Relaxed point defects in Ag2HgGeTe2S2 (C2)

Each is one defect in a periodic cell, named by the atoms that it adds and removes. Nearby atoms may have rearranged, and its site needn't be the most stable one. Unless it was free, the lattice is the bulk crystal's, which may come from another functional.

One S vacancy (Ag12Ge6Hg6S11Te12, charge +2), relaxed in r2SCAN+rVV10:
47
Lattice="4.1327 -8.8929 5.4029 4.1327 8.8929 5.4029 -5.0205 0 10.7058" pbc="T T T"
S 0.478 -1.441 1.854
Ag 1.637 -2.656 3.666
Te -0.375 1.469 4.304
Ag 2.164 2.578 4.331
Hg 3.807 -6.605 4.976
Hg 4.074 5.506 5.475
Hg 4.109 -0.385 5.638
Te 1.721 -1.633 6.23
Te 1.786 4.224 6.377
Ag -0.078 0.485 6.856
S -1.919 -1.377 7.212
S 4.658 1.546 7.317
Ge 2.666 -3.257 8.051
Ge 2.869 2.608 8.149
Ge 2.826 8.518 8.062
S 1.172 1.33 8.847
Ag -0.709 2.939 8.758
S 0.941 -4.328 8.935
Ag -1.061 -2.824 8.993
Ag 5.884 0.189 9.031
Te 3.902 -1.73 9.787
Te -2.805 1.328 9.805
Te 3.897 4.235 9.915
Hg 1.531 -6.168 10.873
Hg 1.622 5.545 10.852
Hg 1.713 -0.395 10.988
Te -0.584 3.954 11.485
Te -0.592 -1.819 11.568
Te 5.802 1.16 11.667
Ag -2.572 0.107 12.232
Ag 3.966 -2.587 12.392
Ag 4.083 3.296 12.485
S 2.146 -4.375 12.723
S 2.259 1.503 12.704
Ge 0.412 2.538 13.44
Ge 0.414 8.581 13.411
Ge 0.332 -3.322 13.517
S -1.212 1.141 14.05
S -1.486 -4.368 14.306
S 5.245 -1.549 14.265
Ag 3.295 0.039 14.427
Te 1.297 4.136 15.307
Te 1.292 -1.737 15.363
Te 3.476 1.198 16.968
Ag 2.26 -2.735 17.691
Ag 1.661 3.118 17.918
S 2.804 -1.44 19.666

One S vacancy (Ag12Ge6Hg6S11Te12), loosely relaxed in r2SCAN+rVV10:
47
Lattice="4.1327 -8.8929 5.4029 4.1327 8.8929 5.4029 -5.0205 0 10.7058" pbc="T T T"
S 0.523 -1.484 1.929
Ag 1.186 3.478 3.421
Ag 1.587 -2.717 3.835
Te -0.134 1.271 4.47
Hg 3.989 -0.214 5.296
Te 1.901 4.194 6.196
Te 2.055 -1.866 6.417
Ag 0.052 0.128 6.986
S -1.888 -1.51 7.279
S 4.68 1.481 7.355
Ge 3.419 -3.506 8.087
Ge 2.895 2.628 8.067
Ge 2.9 8.58 8.075
S 1.407 -4.432 8.837
S 1.108 1.467 8.797
Ag -0.605 -2.908 8.953
Ag 5.9 0.099 9.082
Ag -0.795 3.102 9.096
Te -2.744 1.137 9.871
Te 3.911 -1.719 9.977
Te 3.818 4.176 9.974
Hg 1.69 -6.224 10.718
Hg 1.648 -0.335 10.752
Hg 1.561 5.622 10.778
Te -0.601 -1.798 11.589
Te -0.731 4.209 11.641
Te 5.978 1.262 11.661
Ag 4.149 -2.798 12.544
Ag -2.477 0.098 12.497
Ag 4.058 3.198 12.646
S 2.085 1.513 12.732
S 2.178 -4.434 12.755
Ge 0.416 8.476 13.393
Ge 0.393 -3.309 13.485
Ge 0.31 2.66 13.496
S -1.445 -4.412 14.196
S -1.554 1.646 14.223
S 5.24 -1.388 14.29
Ag 3.122 0.086 14.506
Te 1.389 4.26 15.264
Te 1.248 -1.829 15.468
Hg -1.024 -6.495 15.687
Hg -0.91 5.683 16.041
Te 3.605 1.25 16.999
Ag 1.001 -3.335 17.84
Ag 1.586 3.118 17.787
S 2.724 -1.587 19.361

One S vacancy (Ag12Ge6Hg6S11Te12, charge +1, atomic moments summing to 0.7 μB), relaxed in r2SCAN+rVV10:
47
Lattice="4.1327 -8.8929 5.4029 4.1327 8.8929 5.4029 -5.0205 0 10.7058" pbc="T T T"
S 0.485 -1.408 1.87
Ag 1.611 -2.605 3.72
Ag 2.128 2.628 4.337
Te -0.391 1.474 4.363
Hg 4.049 5.55 5.482
Hg 4.049 -0.456 5.644
Te 1.744 -1.754 6.328
Te 1.779 4.253 6.411
Ag -0.066 0.416 6.87
S -1.958 -1.382 7.202
S 4.647 1.52 7.306
Ge 2.9 -3.582 7.947
Ge 2.868 2.594 8.143
Ge 2.835 8.571 8.069
Ag -0.693 2.952 8.714
S 1.171 1.321 8.845
S 0.95 -4.291 8.907
Ag -1.008 -2.717 9.025
Ag 5.8 0.177 9.079
Te 3.889 -1.821 9.766
Te -2.804 1.342 9.794
Te 3.903 4.227 9.909
Hg 1.429 -6.097 10.72
Hg 1.774 -0.458 10.945
Hg 1.626 5.535 10.855
Te -0.586 3.933 11.482
Te -0.598 -1.77 11.61
Te 5.83 1.223 11.671
Ag -2.576 0.164 12.254
Ag 3.936 -2.546 12.411
Ag 4.043 3.309 12.501
S 2.13 -4.381 12.7
S 2.241 1.497 12.711
Ge 0.39 8.594 13.405
Ge 0.332 -3.324 13.508
Ge 0.416 2.551 13.466
S -1.227 1.184 14.095
S -1.508 -4.363 14.264
S 5.265 -1.527 14.268
Ag 3.288 0.024 14.421
Te 1.289 4.212 15.288
Te 1.28 -1.744 15.366
Hg -1.193 -6.541 15.691
Te 3.46 1.212 16.964
Ag 2.261 -2.76 17.691
Ag 1.611 3.138 17.864
S 2.77 -1.419 19.651
